Relaxed structures from a DFT study of the etch step (*Ge)2SiF2 + HF(g) → (*Ge)SiF3 + *GeH (HF breaking the Si-Ge back bond; once the site has reacted with 1 F2) on Si0.5Ge0.5(100)-(2×1), with one F on each dimer atom

They can include metastable forms and reference structures, such as a clean host or a free molecule. Learned potentials proposed many of the starting structures, and made any amorphous part.

A slab (F11Ge28H17Si28), relaxed in r2SCAN+rVV10 with the first 32 atoms held:
84
Lattice="11.0667 0 0 0 11.0667 0 0 0 25" pbc="T T F"
H 3.598 0.842 6.015
H 9.121 0.841 6.005
H 4.704 1.916 6.021
H 10.257 1.954 6.036
H 0.807 3.582 6.037
H 6.372 3.599 6.016
H 1.93 4.685 6.029
H 7.483 4.721 6.046
H 9.133 6.326 6.044
H 3.584 6.371 6
H 4.724 7.489 6.036
H 10.237 7.505 6.044
H 0.831 9.102 6.049
H 6.342 9.119 6.042
H 1.928 10.234 6.016
H 7.467 10.225 6.018
Ge 2.767 0 6.959
Ge 8.3 0 6.959
Si 0 2.767 6.959
Ge 5.533 2.767 6.959
Ge 2.767 5.533 6.959
Si 8.3 5.533 6.959
Si 0 8.3 6.959
Si 5.533 8.3 6.959
Si 1.383 1.383 8.343
Ge 6.917 1.383 8.343
Si 4.15 4.15 8.343
Ge 9.683 4.15 8.343
Si 1.383 6.917 8.343
Si 6.917 6.917 8.343
Ge 4.15 9.683 8.343
Ge 9.683 9.683 8.343
Si 2.729 2.805 9.678
Si 0.054 5.513 9.705
Ge 5.552 5.52 9.721
Ge 2.738 8.285 9.736
Si 8.256 8.307 9.684
Si 5.542 11.056 9.721
Ge 0.009 0.025 9.76
Ge 8.321 2.757 9.781
Ge 4.119 1.394 11.014
Ge 9.66 6.904 10.985
Si 1.378 4.132 11.131
Si 6.942 4.165 11.104
Si 1.383 9.676 11.098
Si 9.715 1.404 11.171
Ge 4.156 6.913 11.166
Ge 6.907 9.668 11.158
Ge 5.534 2.787 12.429
Si 8.31 5.564 12.399
Ge 11.029 8.279 12.428
Si 2.761 11.05 12.385
Si 0.02 2.751 12.525
Ge 8.342 0.035 12.582
Ge 2.761 5.504 12.588
Si 5.506 8.292 12.582
Si 1.433 1.322 13.812
Ge 9.651 4.196 13.837
Si 6.903 6.821 13.812
Si 4.126 9.766 13.834
Ge 1.331 6.949 13.948
Si 9.796 9.712 13.881
Ge 6.842 1.393 13.961
Ge 4.206 4.122 14.003
Si 5.014 0.428 15.139
Ge 3.282 2.156 15.103
Ge 7.773 3.316 15.124
Ge 8.205 8.388 15.062
Ge 2.253 8.914 15.052
Si 0.502 10.657 15.097
Si 6.053 5.086 15.168
Si 0.142 5.338 15.221
F 1.156 4.157 15.564
F 6.985 9.56 15.55
F 3.042 6.012 16.307
F 10.642 5.867 16.591
F 8.748 7.788 16.584
F 0.127 11.057 16.591
F 5.232 0.108 16.68
F 8.29 2.945 16.746
F 5.817 5.549 16.67
H 3.029 6.869 16.707
F 2.737 8.483 16.717
F 2.857 2.387 16.773

A slab (F11Ge28H17Si28), relaxed in r2SCAN+rVV10 with the first 32 atoms held:
84
Lattice="11.0667 0 0 0 11.0667 0 0 0 25" pbc="T T F"
H 3.598 0.842 6.015
H 9.121 0.841 6.005
H 4.704 1.916 6.021
H 10.257 1.954 6.036
H 0.807 3.582 6.037
H 6.372 3.599 6.016
H 1.93 4.685 6.029
H 7.483 4.721 6.046
H 9.133 6.326 6.044
H 3.584 6.371 6
H 4.724 7.489 6.036
H 10.237 7.505 6.044
H 0.831 9.102 6.049
H 6.342 9.119 6.042
H 1.928 10.234 6.016
H 7.467 10.225 6.018
Ge 2.767 0 6.959
Ge 8.3 0 6.959
Si 0 2.767 6.959
Ge 5.533 2.767 6.959
Ge 2.767 5.533 6.959
Si 8.3 5.533 6.959
Si 0 8.3 6.959
Si 5.533 8.3 6.959
Si 1.383 1.383 8.343
Ge 6.917 1.383 8.343
Si 4.15 4.15 8.343
Ge 9.683 4.15 8.343
Si 1.383 6.917 8.343
Si 6.917 6.917 8.343
Ge 4.15 9.683 8.343
Ge 9.683 9.683 8.343
Ge 0.002 0.041 9.741
Si 2.724 2.804 9.677
Si 0.048 5.513 9.705
Ge 5.562 5.516 9.749
Ge 2.745 8.281 9.732
Si 8.255 8.299 9.684
Si 5.543 11.053 9.718
Ge 8.321 2.762 9.784
Ge 4.126 1.401 11.004
Ge 9.677 6.918 10.995
Si 1.41 9.727 11.049
Si 1.347 4.109 11.127
Si 6.993 4.183 11.148
Si 9.698 1.388 11.167
Ge 4.127 6.893 11.19
Ge 6.895 9.653 11.152
Ge 5.541 2.786 12.415
Ge 11.052 8.368 12.351
Si 2.781 11.056 12.385
Si 0.007 2.71 12.53
Si 8.38 5.586 12.477
Ge 8.323 0.019 12.576
Ge 2.695 5.477 12.6
Si 5.5 8.278 12.583
Si 1.423 1.287 13.819
Si 6.902 6.828 13.83
Si 4.1 9.726 13.84
Ge 6.786 1.336 13.95
Ge 9.657 4.106 13.91
Ge 1.293 7.024 13.864
Si 9.797 9.714 13.858
Ge 4.177 4.1 13.971
H 0.17 6.409 14.704
Si 4.978 0.381 15.143
Ge 3.271 2.137 15.097
Ge 7.681 3.264 15.085
Si 6.011 5.073 15.133
Ge 8.294 8.317 15.064
Ge 2.245 8.877 15.086
Si 0.501 10.617 15.109
F 1.426 4.561 15.664
F 7.192 9.431 15.844
Si 10.958 4.227 15.897
F 10.958 2.706 16.32
F 9.087 7.483 16.358
F 5.7 5.516 16.629
F 0.113 10.986 16.604
F 5.244 0.064 16.675
F 8.176 2.989 16.738
F 2.717 8.452 16.707
F 2.847 2.429 16.761
F 10.44 5.118 17.069

A slab (F11Ge28H17Si28), relaxed in r2SCAN+rVV10 with the first 32 atoms held:
84
Lattice="11.0667 0 0 0 11.0667 0 0 0 25" pbc="T T F"
H 3.598 0.842 6.015
H 9.121 0.841 6.006
H 4.704 1.916 6.021
H 10.257 1.954 6.036
H 0.807 3.582 6.037
H 6.372 3.599 6.017
H 1.93 4.685 6.029
H 7.483 4.721 6.046
H 9.133 6.326 6.044
H 3.584 6.371 6
H 4.724 7.488 6.036
H 10.237 7.505 6.044
H 0.831 9.102 6.049
H 6.342 9.119 6.042
H 1.928 10.234 6.017
H 7.467 10.225 6.018
Ge 2.767 0 6.959
Ge 8.3 0 6.959
Si 0 2.767 6.959
Ge 5.533 2.767 6.959
Ge 2.767 5.533 6.959
Si 8.3 5.533 6.959
Si 0 8.3 6.959
Si 5.533 8.3 6.959
Si 1.383 1.383 8.343
Ge 6.917 1.383 8.343
Si 4.15 4.15 8.343
Ge 9.683 4.15 8.343
Si 1.383 6.917 8.343
Si 6.917 6.917 8.343
Ge 4.15 9.683 8.343
Ge 9.683 9.683 8.343
Si 2.729 2.808 9.677
Si 0.052 5.516 9.705
Ge 5.535 5.528 9.703
Ge 2.73 8.29 9.741
Si 8.264 8.309 9.687
Si 5.545 11.054 9.718
Ge 0.015 0.013 9.785
Ge 8.329 2.747 9.776
Ge 4.106 1.379 11.004
Ge 9.651 6.89 10.995
Si 1.388 4.149 11.128
Si 6.902 4.143 11.052
Si 1.374 9.64 11.148
Si 9.734 1.421 11.192
Ge 4.165 6.932 11.159
Ge 6.921 9.681 11.155
Si 8.238 5.537 12.331
Ge 5.541 2.757 12.407
Si 2.759 11.053 12.398
Si 0.044 2.789 12.545
Ge 11.005 8.226 12.502
Ge 8.363 0.037 12.592
Ge 2.781 5.519 12.577
Si 5.515 8.317 12.574
Si 1.439 1.338 13.828
Ge 9.604 4.224 13.769
Si 6.897 6.826 13.776
Si 4.179 9.816 13.836
Si 9.797 9.714 13.917
Ge 6.887 1.428 13.969
Ge 4.229 4.115 13.96
Ge 1.42 6.964 14.008
H 10.292 5.359 14.535
Si 5.064 0.466 15.143
Ge 3.305 2.171 15.098
Ge 7.791 3.366 15.134
Si 6.046 5.108 15.145
Ge 8.27 8.296 15.062
Ge 2.329 8.966 15.06
Si 0.532 10.656 15.102
F 0.928 4.13 15.729
F 7.111 9.361 15.83
Si 1.281 5.655 15.989
F 9.021 7.432 16.361
F 2.789 5.638 16.454
F 5.724 5.58 16.627
F 0.164 11.053 16.598
F 5.301 0.125 16.675
F 2.697 8.545 16.715
F 2.899 2.478 16.764
F 8.293 2.978 16.753
F 0.372 6.183 17.143
